Relaxed point defects in Ti6CO2 (P-31m)

Each is one defect in a periodic cell, named by the atoms that it adds and removes. Nearby atoms may have rearranged, and its site needn't be the most stable one. Unless it was free, the lattice is the bulk crystal's, which may come from another functional.

One interstitial C atom (C9O16Ti48), relaxed in r2SCAN with the lattice free:
73
Lattice="0 0 -9.606 -5.1838 -8.9785 0 -5.1838 8.9785 0" pbc="T T T"
Ti -3.471 -5.975 -8.436
Ti -6.099 -4.5 -8.449
Ti -3.471 -3.025 -8.436
Ti -6.076 -1.517 -8.429
Ti -0.88 -1.487 -8.449
Ti -8.659 -0.006 -8.429
Ti -3.475 -0.016 -8.429
Ti -6.064 1.465 -8.449
Ti -0.892 1.495 -8.429
Ti -3.492 2.977 -8.429
Ti -6.1 4.478 -8.436
Ti -3.492 5.98 -8.429
O -5.203 -5.992 -7.215
C -2.62 -4.5 -7.215
O -5.203 -3.009 -7.215
O -7.803 -1.507 -7.215
O -2.62 -1.517 -7.215
O -7.803 1.495 -7.215
O -2.62 1.485 -7.215
O -5.22 2.987 -7.215
O -5.22 5.97 -7.215
Ti -4.359 -7.513 -5.98
Ti -4.323 -4.5 -5.994
Ti -6.931 -2.999 -6
Ti -1.768 -3.025 -5.994
Ti -4.359 -1.487 -5.98
Ti -6.948 -0.006 -6
Ti -1.764 -0.016 -6
Ti -4.347 1.495 -6
Ti -6.952 3.003 -5.994
Ti -1.747 2.977 -6
Ti -4.324 4.478 -5.98
Ti -4.347 7.461 -6
C -5.222 0.008 -4.816
C -0.038 -0.03 -4.816
C -2.598 4.478 -4.816
C -2.62 -4.5 -4.683
Ti -3.495 -6.017 -3.612
Ti -6.087 -4.5 -3.611
Ti -3.495 -2.983 -3.612
Ti -6.081 -1.507 -3.637
Ti -0.886 -1.498 -3.611
Ti -8.665 -0.016 -3.637
Ti -3.481 -0.006 -3.637
Ti -6.07 1.476 -3.611
Ti -0.897 1.485 -3.637
Ti -3.48 2.978 -3.637
Ti -6.052 4.478 -3.612
Ti -3.48 5.979 -3.637
O -5.223 -6.003 -2.412
O -5.223 -2.997 -2.412
O -7.803 -1.507 -2.412
O -2.62 -1.494 -2.412
O -7.803 1.472 -2.412
O -2.62 1.485 -2.412
O -5.2 2.975 -2.412
O -5.2 5.981 -2.412
Ti -4.353 -7.503 -1.212
Ti -4.371 -4.5 -1.211
Ti -6.942 -3 -1.186
Ti -1.744 -2.983 -1.211
Ti -4.353 -1.498 -1.212
Ti -6.941 -0.016 -1.186
Ti -1.758 -0.006 -1.186
Ti -4.342 1.485 -1.186
Ti -6.927 2.961 -1.211
Ti -1.759 2.978 -1.186
Ti -4.336 4.478 -1.212
Ti -4.342 7.472 -1.186
C -2.62 -4.5 -0.14
C -5.201 -0.03 -0.008
C -0.017 0.008 -0.008
C -2.641 4.478 -0.008
